Relaxed structures from a DFT study of O on Sb's site at the coherent twin boundary on (111) in GaSb (F-43m)

They can include metastable forms and reference structures, such as a clean host or a free molecule. Learned potentials proposed many of the starting structures, and made any amorphous part.

A guest at one site (Ga120OSb119, charge +1), relaxed in r2SCAN:
240
Lattice="13.009 -7.5107 0 0 15.0215 0 0 0 35.4334" pbc="T T T"
Ga 4.337 -0.002 0.016
Ga 2.227 3.693 0.094
Ga 6.447 3.692 0.095
Sb 10.837 -3.789 2.641
Sb 8.666 -0.02 2.645
Sb 10.845 3.721 2.642
Sb 0.002 7.465 2.646
Sb 4.336 7.484 2.631
Sb 8.671 7.465 2.645
Sb 2.156 11.205 2.627
Sb 6.517 11.206 2.627
Sb 0.007 15.001 2.645
Sb 4.336 -0.057 2.694
Sb 2.263 3.652 2.808
Sb 6.411 3.652 2.809
Ga 6.514 -1.323 3.496
Ga 10.831 -1.283 3.511
Ga -0.001 2.493 3.528
Ga 8.676 2.493 3.529
Ga 13.003 2.46 3.531
Ga 2.185 6.214 3.502
Ga 6.49 6.214 3.502
Ga 10.852 6.228 3.51
Ga 4.338 9.985 3.511
Ga 8.681 9.971 3.531
Ga 2.16 13.698 3.495
Ga 4.338 2.283 3.997
O 4.336 1.898 5.975
Sb 2.213 -1.257 6.134
Sb 6.461 -1.257 6.134
Sb 8.741 -4.97 6.181
Sb 10.847 -1.24 6.161
Sb 0.19 2.497 6.163
Sb 8.483 2.498 6.163
Sb 12.942 2.542 6.181
Sb 2.107 6.308 6.158
Sb 6.568 6.307 6.157
Sb 10.836 6.271 6.161
Sb 4.337 9.99 6.163
Ga 2.602 1.306 6.813
Ga 6.072 1.307 6.812
Ga 4.338 12.478 7.041
Ga 10.951 -6.247 7.068
Ga 13.001 -2.518 7.081
Ga 8.673 -2.446 7.073
Ga 10.733 1.265 7.067
Ga 8.683 4.992 7.082
Ga 2.127 8.822 7.088
Ga 6.547 8.82 7.087
Ga 0.001 12.576 7.073
Ga 4.337 5.51 7.251
Sb 2.264 1.316 9.563
Sb 6.408 1.315 9.563
Sb 10.86 -6.224 9.729
Sb 4.336 -2.498 9.706
Sb 8.661 -2.451 9.734
Sb 12.999 -2.472 9.74
Sb 10.821 1.287 9.729
Sb 8.681 5.039 9.74
Sb 2.154 8.804 9.749
Sb 6.519 8.804 9.749
Sb 0.011 12.571 9.734
Sb 4.336 5.055 9.826
Ga 8.69 -4.957 10.623
Ga 2.198 -1.18 10.559
Ga 6.472 -1.181 10.559
Ga 10.83 -1.213 10.629
Ga 0.057 2.515 10.553
Ga 8.614 2.515 10.553
Ga 12.991 2.553 10.623
Ga 10.85 6.298 10.629
Ga 4.335 10.038 10.634
Ga 4.336 2.506 10.666
Ga 2.132 6.311 10.651
Ga 6.539 6.311 10.65
Sb 2.175 -1.2 13.226
Sb 6.498 -1.2 13.227
Sb 0.029 2.516 13.224
Sb 8.644 2.516 13.224
Sb 8.682 -4.971 13.271
Sb 10.841 -1.221 13.275
Sb 4.337 2.547 13.301
Sb 13.001 2.54 13.271
Sb 2.162 6.295 13.295
Sb 6.512 6.295 13.295
Sb 10.841 6.29 13.275
Sb 4.337 10.046 13.277
Ga 6.507 -3.707 14.135
Ga 10.867 -3.735 14.132
Ga 0.009 0.026 14.148
Ga 8.663 0.026 14.148
Ga 10.815 3.776 14.132
Ga 2.165 11.315 14.135
Ga 4.336 0.028 14.155
Ga 13 0.039 14.168
Ga 2.157 3.787 14.167
Ga 6.515 3.787 14.166
Ga 4.336 7.545 14.17
Ga 8.681 7.55 14.168
Sb 6.506 -3.724 16.795
Sb 10.854 -3.738 16.794
Sb 0.003 0.021 16.804
Sb 4.336 0.022 16.809
Sb 8.669 0.021 16.804
Sb 13.006 0.026 16.819
Sb 2.166 3.777 16.818
Sb 6.507 3.777 16.818
Sb 10.828 3.773 16.794
Sb 4.336 7.535 16.82
Sb 8.676 7.536 16.819
Sb 2.167 11.297 16.795
Ga 10.847 -6.237 17.697
Ga 4.336 -2.482 17.696
Ga 8.68 -2.487 17.684
Ga 2.168 1.27 17.699
Ga 6.504 1.27 17.699
Ga 10.834 1.274 17.697
Ga -0.001 5.029 17.703
Ga 4.336 5.027 17.7
Ga 8.673 5.029 17.703
Ga 13.001 5.024 17.684
Ga 2.166 8.793 17.694
Ga 6.506 8.793 17.694
Sb 8.676 -2.494 20.344
Sb 13.005 5.017 20.344
Sb 10.844 -6.246 20.353
Sb 4.336 -2.492 20.353
Sb 2.168 1.262 20.354
Sb 6.504 1.263 20.354
Sb 10.838 1.264 20.353
Sb -0.001 5.019 20.358
Sb 4.336 5.019 20.355
Sb 8.673 5.019 20.358
Sb 2.167 8.779 20.351
Sb 6.505 8.779 20.351
Ga 8.674 -4.996 21.239
Ga 2.164 -1.244 21.236
Ga 6.507 -1.244 21.236
Ga 10.838 -1.241 21.239
Ga 0.001 2.513 21.243
Ga 4.336 2.513 21.24
Ga 8.671 2.513 21.243
Ga 13.006 2.515 21.239
Ga 2.168 6.273 21.238
Ga 6.503 6.273 21.238
Ga 10.842 6.27 21.239
Ga 4.336 10.025 21.241
Sb 8.674 -5.006 23.896
Sb 2.165 -1.251 23.894
Sb 6.508 -1.251 23.894
Sb 10.84 -1.25 23.896
Sb 0 2.503 23.898
Sb 4.336 2.504 23.895
Sb 8.672 2.503 23.898
Sb 2.169 6.262 23.894
Sb 6.503 6.262 23.895
Sb 10.841 6.26 23.896
Sb -0.001 10.016 23.896
Sb 4.336 10.016 23.897
Ga 6.504 -3.755 24.785
Ga 10.841 -3.755 24.785
Ga 4.335 -0.003 24.781
Ga 8.674 -0.002 24.794
Ga 2.167 3.755 24.783
Ga 6.504 3.755 24.783
Ga 10.839 3.756 24.786
Ga -0.001 7.509 24.785
Ga 4.335 7.511 24.79
Ga 8.672 7.509 24.785
Ga 13.006 7.509 24.794
Ga 2.167 11.267 24.785
Sb 10.843 -3.766 27.461
Sb 4.337 -0.011 27.458
Sb 8.679 -0.014 27.473
Sb 2.169 3.744 27.458
Sb 6.505 3.744 27.459
Sb 10.839 3.744 27.461
Sb 0.003 7.499 27.461
Sb 4.337 7.502 27.468
Sb 8.671 7.499 27.461
Sb 13.003 7.497 27.473
Sb 2.168 11.258 27.46
Sb 6.506 11.258 27.46
Ga 4.337 2.492 28.344
Ga 0.001 10.004 28.345
Ga 8.674 10.004 28.345
Ga 6.505 -1.261 28.352
Ga 10.852 -1.268 28.362
Ga 0.002 2.493 28.352
Ga 8.673 2.493 28.352
Ga 2.17 6.244 28.351
Ga 6.505 6.244 28.351
Ga 10.831 6.242 28.362
Ga 4.337 10.009 28.35
Ga 2.17 13.761 28.352
Sb 6.505 -1.269 31.01
Sb 10.86 -1.283 31.023
Sb 0 2.481 31.01
Sb 4.336 2.481 31.001
Sb 8.672 2.48 31.01
Sb 2.171 6.232 31.009
Sb 6.502 6.232 31.009
Sb 10.821 6.227 31.024
Sb -0.001 9.994 30.999
Sb 4.336 10.003 31.007
Sb 8.673 9.994 30.999
Sb 2.167 13.752 31.01
Ga 8.677 -2.524 31.883
Ga 2.171 1.235 31.891
Ga 6.503 1.235 31.892
Ga 10.845 1.226 31.884
Ga 0.023 4.971 31.928
Ga 4.337 4.978 31.894
Ga 8.651 4.971 31.928
Ga 13.005 4.986 31.883
Ga 2.169 8.74 31.875
Ga 6.505 8.74 31.875
Ga 10.838 8.737 31.884
Ga 4.337 12.507 31.902
Sb 8.68 -2.531 34.539
Sb 10.845 1.218 34.541
Sb 13.002 4.979 34.539
Sb 2.168 8.73 34.529
Sb 6.506 8.731 34.529
Sb 10.837 8.729 34.541
Sb 2.168 1.225 34.557
Sb 6.505 1.224 34.557
Sb 0.042 4.952 34.604
Sb 4.337 4.971 34.563
Sb 8.631 4.952 34.604
Sb 4.336 12.503 34.567
Ga 10.846 -3.789 35.422
Ga 8.677 -0.03 35.425
Ga 10.837 3.722 35.422
Ga 0.006 7.477 35.423
Ga 4.337 7.483 35.41
Ga 8.668 7.477 35.422
Ga 13.006 7.481 35.425
Ga 2.163 11.231 35.408
Ga 6.511 11.232 35.408

A guest at one site (Ga120OSb119, charge +1), relaxed in r2SCAN:
240
Lattice="13.009 -7.5107 0 0 15.0215 0 0 0 35.4334" pbc="T T T"
Ga 8.672 0.003 -0.003
Ga 4.338 7.514 -0.003
Sb 6.507 -3.745 2.648
Sb 10.841 -3.745 2.645
Sb 0 0.011 2.645
Sb 4.337 0.01 2.645
Sb 2.168 3.766 2.645
Sb 6.502 3.766 2.648
Sb 10.84 3.766 2.643
Sb 0 7.525 2.646
Sb 8.673 7.521 2.645
Sb 2.169 11.277 2.643
Sb 8.67 0.013 2.659
Sb 4.339 7.523 2.659
Ga 8.676 -4.997 3.532
Ga 2.169 -1.241 3.526
Ga 6.5 -1.243 3.539
Ga 10.844 -1.24 3.532
Ga 0.001 2.516 3.53
Ga 4.334 2.514 3.532
Ga 8.672 2.523 3.538
Ga 2.166 6.27 3.532
Ga 6.511 6.268 3.54
Ga 10.841 6.27 3.526
Ga 0.001 10.031 3.53
Ga 4.338 10.034 3.538
Sb 8.675 -4.991 6.19
Sb 2.165 -1.231 6.186
Sb 6.493 -1.236 6.201
Sb 10.843 -1.235 6.19
Sb 0 2.522 6.19
Sb 4.334 2.52 6.19
Sb 8.673 2.537 6.198
Sb 2.166 6.275 6.19
Sb 6.516 6.275 6.201
Sb 10.844 6.28 6.186
Sb 0 10.041 6.188
Sb 4.336 10.048 6.198
Ga 10.845 -6.243 7.08
Ga 4.317 -2.47 7.115
Ga 8.67 -2.484 7.07
Ga 2.165 1.268 7.079
Ga 6.508 1.275 7.073
Ga 10.841 1.274 7.064
Ga 0.001 5.02 7.088
Ga 4.34 5.027 7.07
Ga 8.693 5.04 7.115
Ga 2.169 8.785 7.064
Ga 6.502 8.785 7.073
Ga 0.001 12.547 7.083
Sb 8.665 -2.478 9.744
Sb 6.506 1.286 9.747
Sb 10.84 1.282 9.737
Sb 4.343 5.033 9.744
Sb 2.167 8.793 9.737
Sb 6.501 8.796 9.747
Sb 10.84 -6.233 9.763
Sb 4.293 -2.449 9.809
Sb 2.168 1.277 9.762
Sb -0.001 5.02 9.771
Sb 8.714 5.062 9.809
Sb -0.001 12.551 9.77
Ga 8.668 -4.978 10.637
Ga 6.498 -1.22 10.63
Ga 10.834 -1.22 10.617
Ga 4.338 2.533 10.637
Ga 8.676 2.537 10.631
Ga 13.007 2.527 10.624
Ga 2.172 6.291 10.616
Ga 6.508 6.291 10.631
Ga 4.33 10.047 10.631
Ga 13.008 -5.007 10.657
Ga 2.108 -1.191 10.737
Ga 10.898 6.32 10.737
Sb 8.681 -4.987 13.287
Sb 6.507 -1.22 13.281
Sb 10.829 -1.195 13.266
Sb 4.33 2.524 13.286
Sb 8.674 2.549 13.284
Sb 0.001 2.56 13.332
Sb 2.179 6.316 13.266
Sb 6.501 6.291 13.281
Sb 0.001 10.038 13.276
Sb 4.336 10.06 13.284
Sb 2.075 -1.152 13.447
Sb 10.933 6.359 13.448
Ga 10.834 -3.686 14.138
Ga 2.175 3.824 14.138
Ga 10.855 3.797 14.144
Ga 2.154 11.308 14.144
Ga 6.516 -3.726 14.153
Ga 4.337 0.011 14.167
Ga 8.665 0.042 14.163
Ga 6.494 3.785 14.153
Ga -0.001 7.535 14.155
Ga 8.67 7.522 14.167
Ga 4.342 7.553 14.163
Ga -0.001 0.219 14.631
O 0 0.602 16.609
Sb 10.887 -3.757 16.779
Sb 4.148 0.01 16.803
Sb 8.609 -0.04 16.813
Sb 6.507 3.742 16.806
Sb 10.774 3.702 16.8
Sb 2.122 3.754 16.779
Sb 0 7.525 16.81
Sb 4.4 7.47 16.813
Sb 8.862 7.52 16.803
Sb 2.235 11.212 16.8
Sb 6.502 11.252 16.807
Ga 11.277 -6.32 17.455
Ga 1.732 1.191 17.455
Ga 8.679 -2.558 17.705
Ga 4.349 -2.482 17.714
Ga 6.4 1.231 17.698
Ga 10.799 1.187 17.721
Ga 0 5.036 17.694
Ga 4.33 4.952 17.705
Ga 8.659 5.028 17.715
Ga 2.209 8.697 17.721
Ga 6.608 8.742 17.698
Ga 0 12.002 17.881
Sb 10.953 -6.324 20.188
Sb 2.058 1.186 20.188
Sb 8.684 -2.545 20.348
Sb 6.486 1.212 20.342
Sb 0 4.973 20.347
Sb 4.326 4.966 20.348
Sb 6.524 8.723 20.342
Sb 10.823 1.208 20.366
Sb 8.666 4.977 20.357
Sb 2.187 8.719 20.366
Sb 0 12.475 20.435
Sb 4.343 12.488 20.357
Ga 4.27 2.432 21.141
Ga 8.739 9.943 21.141
Ga 2.188 -1.258 21.225
Ga 6.513 -1.289 21.24
Ga 10.846 -1.298 21.248
Ga 0 2.467 21.247
Ga 8.654 2.472 21.239
Ga 2.163 6.213 21.248
Ga 6.496 6.222 21.24
Ga 10.82 6.253 21.225
Ga 4.355 9.983 21.239
Ga 0 9.926 21.261
Sb 4.299 2.454 23.823
Sb 8.71 9.964 23.823
Sb 6.51 -1.281 23.887
Sb 10.841 -1.282 23.896
Sb 0 2.479 23.891
Sb 8.663 2.476 23.886
Sb 2.169 6.228 23.895
Sb 6.499 6.23 23.887
Sb 10.844 6.243 23.878
Sb 0 9.981 23.906
Sb 4.347 9.987 23.886
Sb 2.165 13.753 23.878
Ga 6.472 3.714 24.742
Ga 6.536 11.225 24.742
Ga 10.839 -3.788 24.778
Ga 4.336 -0.028 24.772
Ga 8.674 -0.027 24.781
Ga 2.17 3.723 24.778
Ga 10.833 3.736 24.769
Ga 0 7.473 24.79
Ga 4.334 7.484 24.781
Ga 8.672 7.483 24.773
Ga 2.175 11.247 24.768
Ga 0 15.001 24.782
Sb 10.84 -3.777 27.449
Sb 4.338 -0.018 27.444
Sb 8.675 -0.017 27.45
Sb 2.171 3.734 27.449
Sb 6.491 3.731 27.424
Sb 10.839 3.74 27.442
Sb 4.336 7.494 27.45
Sb 8.673 7.493 27.444
Sb 6.519 11.241 27.424
Sb 2.171 11.251 27.442
Sb 0.001 7.491 27.458
Sb 0.001 15.003 27.452
Ga 6.508 -1.276 28.328
Ga 10.84 -1.272 28.341
Ga 0.001 2.487 28.34
Ga 4.336 2.484 28.344
Ga 8.666 2.491 28.328
Ga 2.171 6.239 28.341
Ga 6.504 6.235 28.328
Ga 10.84 6.242 28.338
Ga 0.001 10.001 28.337
Ga 4.346 10.002 28.328
Ga 8.675 9.994 28.344
Ga 2.172 13.753 28.338
Sb 6.504 -1.264 30.984
Sb 10.84 -1.262 30.994
Sb 0 2.495 30.993
Sb 4.337 2.494 30.996
Sb 8.67 2.497 30.984
Sb 2.169 6.248 30.994
Sb 6.505 6.246 30.984
Sb 10.84 6.25 30.991
Sb 0 10.006 30.991
Sb 4.339 10.008 30.984
Sb 8.672 10.005 30.996
Sb 2.17 13.76 30.991
Ga 8.672 -2.511 31.88
Ga 2.169 1.243 31.878
Ga 6.507 1.241 31.875
Ga 10.838 1.245 31.874
Ga 0.001 5 31.88
Ga 4.339 5 31.88
Ga 8.672 4.999 31.877
Ga 2.172 8.756 31.874
Ga 6.503 8.751 31.875
Ga 10.842 8.754 31.878
Ga 0.001 12.511 31.877
Ga 4.339 12.51 31.877
Sb 10.841 -6.259 34.535
Sb 4.338 -2.504 34.534
Sb 8.672 -2.501 34.538
Sb 2.168 1.252 34.535
Sb 6.506 1.251 34.534
Sb 10.838 1.252 34.533
Sb 0 5.009 34.537
Sb 4.337 5.01 34.538
Sb 8.671 5.007 34.534
Sb 2.171 8.763 34.533
Sb 6.503 8.762 34.534
Sb 0 12.519 34.534
Ga 6.506 -3.755 35.422
Ga 10.841 -3.753 35.42
Ga 0 0.002 35.42
Ga 4.338 0.001 35.419
Ga 2.169 3.757 35.42
Ga 6.504 3.756 35.422
Ga 10.841 3.757 35.418
Ga 0.001 7.516 35.419
Ga 8.672 7.512 35.419
Ga 2.169 11.268 35.418

A guest at one site (Ga120OSb119, charge +1), relaxed in r2SCAN:
240
Lattice="13.009 -7.5107 0 0 15.0215 0 0 0 35.4334" pbc="T T T"
Ga 10.841 -3.777 0.015
Ga 4.316 -0.004 0.009
Ga 2.157 3.736 0.009
Ga 6.462 3.729 0.042
Ga 2.152 11.273 0.015
Sb 8.658 -0.018 2.644
Sb 12.992 -0.016 2.64
Sb 10.813 3.734 2.633
Sb 4.316 7.503 2.644
Sb 8.642 7.493 2.633
Sb 6.484 11.256 2.64
Sb 10.844 -3.787 2.684
Sb 4.309 -0.009 2.68
Sb 2.149 3.732 2.68
Sb 6.433 3.712 2.722
Sb 12.985 7.494 2.651
Sb 2.145 11.281 2.684
Ga 6.49 -1.264 3.525
Ga 10.828 -1.27 3.527
Ga 8.647 2.486 3.525
Ga 12.984 2.488 3.515
Ga 2.152 6.248 3.525
Ga 6.479 6.241 3.525
Ga 10.808 6.237 3.501
Ga 4.316 10.008 3.527
Ga 8.649 9.997 3.515
Ga 2.138 -1.225 3.588
Ga 0.011 2.46 3.588
Ga 4.252 2.452 3.674
Sb 10.807 6.236 6.146
Sb 6.486 -1.259 6.177
Sb 10.822 -1.277 6.181
Sb 8.643 2.488 6.179
Sb 12.969 2.464 6.165
Sb 2.156 6.243 6.177
Sb 6.478 6.237 6.179
Sb 4.308 10.007 6.181
Sb 8.621 9.995 6.165
Sb 12.98 -5.049 6.279
Sb 2.12 13.761 6.279
Sb 4.161 2.4 6.401
Ga 6.463 1.254 7.049
Ga 4.32 4.966 7.05
Ga 12.949 4.959 7.042
Ga 10.771 8.73 7.042
Ga 8.651 -2.524 7.055
Ga 13 -2.512 7.068
Ga 10.808 1.224 7.064
Ga 8.651 4.992 7.052
Ga 6.466 8.744 7.064
Ga 2.142 8.75 7.055
Ga 4.327 12.51 7.068
Ga 1.941 1.118 7.549
O 1.605 0.923 9.521
Sb 8.684 -2.501 9.726
Sb 4.233 -2.335 9.72
Sb 6.587 1.206 9.721
Sb 10.907 1.208 9.73
Sb 0.097 4.829 9.72
Sb 8.652 4.993 9.726
Sb 12.968 5.038 9.7
Sb 4.34 5.098 9.721
Sb 10.85 8.708 9.7
Sb 2.179 8.767 9.726
Sb 6.503 8.837 9.73
Ga 1.984 -0.858 10.376
Ga 0.252 2.143 10.376
Ga 8.716 -4.991 10.629
Ga 6.495 -1.284 10.648
Ga 10.914 -1.341 10.615
Ga 8.747 2.492 10.644
Ga 10.801 6.233 10.627
Ga 2.137 6.263 10.648
Ga 6.534 6.325 10.644
Ga 0.038 10.04 10.629
Ga 4.299 10.118 10.615
Ga 4.793 2.765 10.791
Sb 2.166 -1.126 13.107
Sb 0.11 2.436 13.106
Sb 8.712 -4.999 13.269
Sb 10.887 -1.253 13.258
Sb 6.533 -1.247 13.284
Sb 4.376 2.524 13.345
Sb 8.72 2.506 13.286
Sb 2.189 6.278 13.284
Sb 6.532 6.295 13.286
Sb 10.866 6.271 13.275
Sb 0.029 10.041 13.269
Sb 4.36 10.052 13.258
Ga 10.935 -3.782 14.06
Ga 4.348 -0.015 14.141
Ga 2.163 3.769 14.141
Ga 2.194 11.358 14.06
Ga 6.539 -3.749 14.163
Ga 0.029 0.015 14.168
Ga 8.711 -0.005 14.158
Ga 6.579 3.796 14.179
Ga 10.876 3.777 14.172
Ga 0.025 7.534 14.163
Ga 4.353 7.543 14.158
Ga 8.711 7.527 14.172
Sb 10.901 -3.766 16.743
Sb 2.191 11.321 16.743
Sb 6.532 -3.749 16.812
Sb 0.02 0.01 16.813
Sb 4.348 0.009 16.797
Sb 8.703 0.001 16.808
Sb 2.183 3.758 16.797
Sb 6.533 3.77 16.826
Sb 10.866 3.766 16.821
Sb 0.021 7.528 16.811
Sb 4.354 7.533 16.808
Sb 8.696 7.525 16.821
Ga 10.866 -6.244 17.696
Ga 4.358 -2.492 17.688
Ga 8.724 -2.514 17.661
Ga 2.185 1.26 17.698
Ga 6.525 1.252 17.683
Ga 10.861 1.262 17.703
Ga 0.022 5.017 17.688
Ga 4.349 5.021 17.683
Ga 8.703 5.023 17.709
Ga 2.186 8.809 17.661
Ga 6.525 8.772 17.703
Ga 0.028 12.53 17.696
Sb 10.86 -6.248 20.35
Sb 4.352 -2.496 20.343
Sb 8.703 -2.506 20.325
Sb 6.52 1.257 20.34
Sb 0.016 5.014 20.343
Sb 4.35 5.015 20.34
Sb 2.183 8.787 20.325
Sb 0.021 12.526 20.35
Sb 2.185 1.259 20.351
Sb 10.857 1.258 20.355
Sb 8.689 5.015 20.36
Sb 6.519 8.77 20.355
Ga 8.689 -5.001 21.237
Ga 6.529 -1.252 21.217
Ga 2.186 -1.244 21.238
Ga 10.857 -1.248 21.235
Ga 0.017 2.512 21.238
Ga 4.352 2.511 21.233
Ga 8.686 2.507 21.237
Ga 2.182 6.277 21.217
Ga 6.516 6.265 21.237
Ga 10.86 6.268 21.235
Ga 0.015 10.023 21.237
Ga 4.349 10.023 21.235
Sb 8.681 -5.004 23.891
Sb 6.518 -1.251 23.877
Sb 10.85 -1.25 23.889
Sb 2.178 -1.248 23.892
Sb 0.01 2.507 23.892
Sb 4.346 2.507 23.888
Sb 8.68 2.505 23.891
Sb 2.177 6.268 23.877
Sb 6.511 6.262 23.891
Sb 10.851 6.263 23.889
Sb 0.009 10.017 23.891
Sb 4.344 10.019 23.889
Ga 6.511 -3.752 24.779
Ga 10.848 -3.754 24.781
Ga 0.008 0.003 24.784
Ga 4.349 0.001 24.775
Ga 8.68 0 24.78
Ga 2.177 3.763 24.775
Ga 6.511 3.758 24.781
Ga 10.847 3.758 24.78
Ga 0.008 7.512 24.779
Ga 4.341 7.514 24.78
Ga 8.679 7.512 24.78
Ga 2.175 11.269 24.781
Sb 6.505 -3.755 27.454
Sb 10.842 -3.758 27.454
Sb 4.341 -0.002 27.452
Sb 8.674 -0.004 27.456
Sb 2.17 3.758 27.452
Sb 6.505 3.754 27.454
Sb 10.84 3.753 27.455
Sb 0.002 7.508 27.454
Sb 4.336 7.511 27.456
Sb 8.672 7.508 27.455
Sb 13.007 7.508 27.459
Sb 2.168 11.266 27.454
Ga 8.673 -5.009 28.342
Ga 2.171 -1.252 28.342
Ga 10.843 -1.255 28.344
Ga 0.003 2.503 28.342
Ga 4.337 2.502 28.341
Ga 8.672 2.501 28.344
Ga 6.503 6.257 28.344
Ga 0.001 10.013 28.342
Ga 4.336 10.015 28.344
Ga 6.507 -1.254 28.351
Ga 2.169 6.259 28.351
Ga 10.837 6.255 28.351
Sb 13.003 -5.015 30.997
Sb 6.501 -1.259 31.009
Sb 10.837 -1.262 30.999
Sb 4.329 2.497 30.998
Sb 8.663 2.494 31
Sb 13.001 2.498 30.997
Sb 10.825 6.248 31.01
Sb 2.162 6.256 31.009
Sb 6.493 6.251 31.001
Sb 4.328 10.013 31
Sb 8.666 10.007 30.997
Sb 2.161 13.765 30.997
Ga 8.672 -2.514 31.89
Ga 13.004 -2.514 31.888
Ga 2.162 1.246 31.882
Ga 6.494 1.246 31.89
Ga 10.834 1.243 31.877
Ga 4.328 4.998 31.89
Ga 8.652 4.993 31.897
Ga 13.002 5.001 31.882
Ga 2.161 8.764 31.89
Ga 6.495 8.757 31.877
Ga 10.834 8.756 31.882
Ga 4.327 12.516 31.888
Sb 2.154 1.241 34.542
Sb 10.828 1.238 34.533
Sb 12.992 4.997 34.542
Sb 10.826 8.749 34.542
Sb 6.488 8.755 34.533
Sb 8.671 -2.521 34.552
Sb 13 -2.52 34.55
Sb 6.486 1.239 34.553
Sb 4.318 4.994 34.553
Sb 8.634 4.983 34.562
Sb 2.154 8.766 34.552
Sb 4.32 12.515 34.55
Ga 8.661 -0.014 35.421
Ga 12.997 -0.012 35.418
Ga 10.82 3.741 35.413
Ga 4.321 7.504 35.421
Ga 8.652 7.497 35.413
Ga 12.997 7.501 35.422
Ga 6.491 11.258 35.418
